Relaxed structures: Fm-3m NiSi2(111) on C2/c NdNbO4(22-1)

4 cells of NiSi2(111) on 1 of NdNbO4(22-1), with [1-21] along [1-10]; the film is strained by +3.7% and +0.5% in the plane and −1.1% along its normal. The learned potential PET-MAD placed the film on the substrate, for up to three pairs of terminations. DFT then relaxed up to 6 Å on each side of the interface, with the rest of the substrate held and the rest of the film rigid, and the same atoms of each slab alone.

The interface (12 Nb, 12 Nd, 16 Ni, 48 O and 32 Si atoms), relaxed in r2SCAN+rVV10:
120
Lattice="6.7012 0 0 -0.2422 7.7823 0 0 0 44.8" pbc="T T F"
O 1.882 7.749 7.109
O 0.384 2.543 8.015
O 4.81 0.501 8.174
O 4.554 3.832 8.311
Nb 5.453 2.19 8.729
Nb 2.528 0.107 8.794
Nd 2.202 3.94 8.793
Nd 5.456 6.121 8.848
O 3.127 6.185 9.21
O 2.953 1.916 9.493
O 0.562 7.513 9.538
O 0.228 4.502 10.105
O 5.679 1.916 10.559
O 5.05 6.453 11.132
O 2.754 4.378 11.161
O 2.803 -0.001 11.518
Nd 0.347 0.303 11.844
Nb 3.339 6.097 11.805
Nd 3.698 2.23 11.931
Nb 0.421 4.203 11.942
O 1.232 2.528 12.378
O 1.025 5.896 12.546
O 5.404 3.943 12.559
O 5.09 0.722 13.283
O 3.557 5.878 13.639
O 0.952 0.647 14.303
O 3.243 2.716 14.284
O 0.698 4.1 14.533
Nb 1.513 2.395 14.858
Nd 4.954 4.345 14.955
Nd 1.624 6.293 15.007
Nb 5.307 0.461 15.103
O 5.88 6.538 15.428
O 3.576 0.14 15.678
O 5.868 2.209 15.658
O 3.02 4.761 16.323
O 1.73 2.134 16.678
O 5.583 4.686 17.343
O 1.173 6.755 17.323
O 5.571 0.357 17.573
Nb 6.144 6.434 17.898
Nd 3.126 0.602 17.994
Nd 6.497 2.55 18.047
Nb 3.237 4.5 18.143
O 4.052 2.795 18.468
O 1.506 4.179 18.718
O 3.798 6.248 18.698
O 1.192 1.017 19.362
O 6.361 6.173 19.718
O 3.756 0.97 20.427
O 6.041 2.94 20.396
O 3.505 4.374 20.578
Nb 4.314 2.697 21.037
Nd 1.051 4.598 21.012
Nd 4.418 6.595 21.078
Nb 1.386 0.791 21.189
O 1.952 6.844 21.538
O 1.994 2.507 21.721
O 6.363 0.436 21.775
O 5.673 4.918 22.278
O 4.476 2.421 22.897
O 1.964 4.884 23.24
O 3.992 7.054 23.451
O 1.692 0.7 23.605
Nb 2.19 6.699 23.798
Nd 6.027 0.801 24.132
Nb 5.934 4.692 24.094
Nd 2.53 2.868 24.213
O 0.155 3.087 24.177
O -0.022 6.371 24.34
O 4.389 4.405 25.229
O 2.167 6.461 25.636
Si 4.792 0.55 26.964
Si 1.39 2.454 27.021
Si 4.657 4.426 26.971
Si 1.334 6.365 27.087
Ni 0.374 0.498 27.735
Ni 0.209 4.421 27.682
Ni 3.632 2.49 27.751
Ni 3.571 6.361 27.879
Si 2.618 0.512 28.407
Si 5.879 2.418 28.364
Si 2.456 4.389 28.375
Si 5.764 6.342 28.376
Si 0.36 0.51 30.007
Si 3.645 2.459 30.017
Si 0.22 4.403 29.97
Si 3.53 6.346 30.089
Ni 5.884 2.434 30.744
Ni 2.593 0.493 30.767
Ni 2.454 4.378 30.754
Ni 5.764 6.326 30.773
Si 4.836 0.471 31.496
Si 1.415 2.408 31.493
Si 4.708 4.351 31.486
Si 1.295 6.3 31.49
Si 2.6 0.472 33.086
Si 5.89 2.417 33.086
Si 2.479 4.363 33.086
Si 5.769 6.309 33.086
Ni 4.839 0.452 33.805
Ni 1.427 2.398 33.805
Ni 4.718 4.343 33.805
Ni 1.306 6.289 33.805
Si 0.378 0.434 34.568
Si 3.668 2.38 34.568
Si 0.257 4.325 34.568
Si 3.547 6.271 34.568
Si 4.831 0.479 36.166
Si 1.42 2.424 36.166
Si 4.71 4.37 36.166
Si 1.299 6.316 36.166
Ni 0.368 0.461 36.848
Ni 3.658 2.406 36.848
Ni 0.247 4.352 36.848
Ni 3.537 6.297 36.848
Si 2.609 0.442 37.584
Si 5.899 2.388 37.584
Si 2.488 4.333 37.584
Si 5.778 6.279 37.584

The slab of C2/c NdNbO4(22-1) alone (12 Nb, 12 Nd and 48 O atoms), relaxed in r2SCAN+rVV10:
72
Lattice="6.7012 0 0 -0.2422 7.7823 0 0 0 32" pbc="T T F"
O 1.882 7.749 6.61
O 0.384 2.543 7.516
O 4.81 0.501 7.675
O 4.554 3.832 7.812
Nb 5.453 2.19 8.23
Nb 2.528 0.107 8.295
Nd 2.202 3.94 8.294
Nd 5.456 6.121 8.35
O 3.127 6.185 8.711
O 2.953 1.916 8.994
O 0.562 7.513 9.039
O 0.228 4.502 9.607
O 5.679 1.916 10.06
O 5.05 6.453 10.633
O 2.754 4.378 10.662
O 2.803 -0.001 11.019
Nd 0.347 0.303 11.345
Nb 3.339 6.097 11.306
Nd 3.698 2.23 11.432
Nb 0.421 4.203 11.443
O 1.232 2.528 11.879
O 1.025 5.896 12.047
O 5.404 3.943 12.061
O 5.09 0.722 12.784
O 3.557 5.878 13.14
O 0.952 0.647 13.804
O 3.243 2.716 13.785
O 0.698 4.1 14.034
Nb 1.513 2.395 14.359
Nd 4.954 4.345 14.456
Nd 1.624 6.293 14.508
Nb 5.307 0.461 14.604
O 5.88 6.538 14.929
O 3.576 0.14 15.179
O 5.868 2.209 15.159
O 3.02 4.761 15.824
O 1.73 2.134 16.18
O 5.583 4.686 16.844
O 1.173 6.755 16.824
O 5.571 0.357 17.074
Nb 6.144 6.434 17.399
Nd 3.126 0.602 17.495
Nd 6.497 2.55 17.548
Nb 3.237 4.5 17.644
O 4.052 2.795 17.969
O 1.506 4.179 18.219
O 3.798 6.248 18.199
O 1.192 1.017 18.863
O 6.361 6.173 19.219
O 3.758 0.971 19.905
O 6.07 2.958 19.885
O 3.516 4.374 20.12
Nb 4.348 2.691 20.494
Nd 1.058 4.658 20.529
Nd 4.408 6.577 20.618
Nb 1.446 0.761 20.671
O 1.986 6.846 20.9
O 6.413 0.405 21.298
O 1.999 2.518 21.264
O 5.763 4.953 21.845
O 4.532 2.355 22.33
O 1.76 4.958 22.893
O 3.965 7.148 22.921
O 1.673 0.698 23.2
Nd 6.042 0.76 23.524
Nd 2.534 2.953 23.555
Nb 2.23 6.741 23.633
Nb 5.973 4.682 23.678
O 0.178 3.028 24.086
O -0.088 6.382 24.217
O 4.324 4.323 24.356
O 2.57 6.799 25.323

The strained slab of Fm-3m NiSi2(111) alone (16 Ni and 32 Si atoms), relaxed in r2SCAN+rVV10:
48
Lattice="6.7012 0 0 -0.2422 7.7823 0 0 0 24" pbc="T T F"
Si 4.741 0.509 6.721
Si 1.33 2.455 6.721
Si 4.62 4.401 6.721
Si 1.209 6.346 6.721
Ni 0.288 0.492 7.428
Ni 3.578 2.437 7.428
Ni 0.167 4.383 7.428
Ni 3.457 6.328 7.428
Si 2.527 0.47 8.095
Si 5.817 2.415 8.095
Si 2.405 4.361 8.095
Si 5.696 6.307 8.095
Si 0.286 0.494 9.701
Si 3.576 2.439 9.701
Si 0.164 4.385 9.701
Si 3.454 6.331 9.701
Ni 2.52 0.474 10.457
Ni 5.81 2.419 10.457
Ni 2.399 4.365 10.457
Ni 5.689 6.31 10.457
Si 4.758 0.45 11.204
Si 1.347 2.396 11.204
Si 4.637 4.341 11.204
Si 1.226 6.287 11.204
Si 2.526 0.463 12.794
Si 5.816 2.408 12.794
Si 2.405 4.354 12.794
Si 5.695 6.299 12.794
Ni 4.764 0.443 13.512
Ni 1.353 2.389 13.512
Ni 4.643 4.334 13.512
Ni 1.232 6.28 13.512
Si 0.303 0.425 14.275
Si 3.593 2.371 14.275
Si 0.182 4.316 14.275
Si 3.472 6.262 14.275
Si 4.757 0.47 15.874
Si 1.345 2.415 15.874
Si 4.636 4.361 15.874
Si 1.224 6.306 15.874
Ni 0.293 0.452 16.556
Ni 3.583 2.397 16.556
Ni 0.172 4.343 16.556
Ni 3.462 6.288 16.556
Si 2.535 0.433 17.292
Si 5.825 2.379 17.292
Si 2.414 4.324 17.292
Si 5.704 6.27 17.292
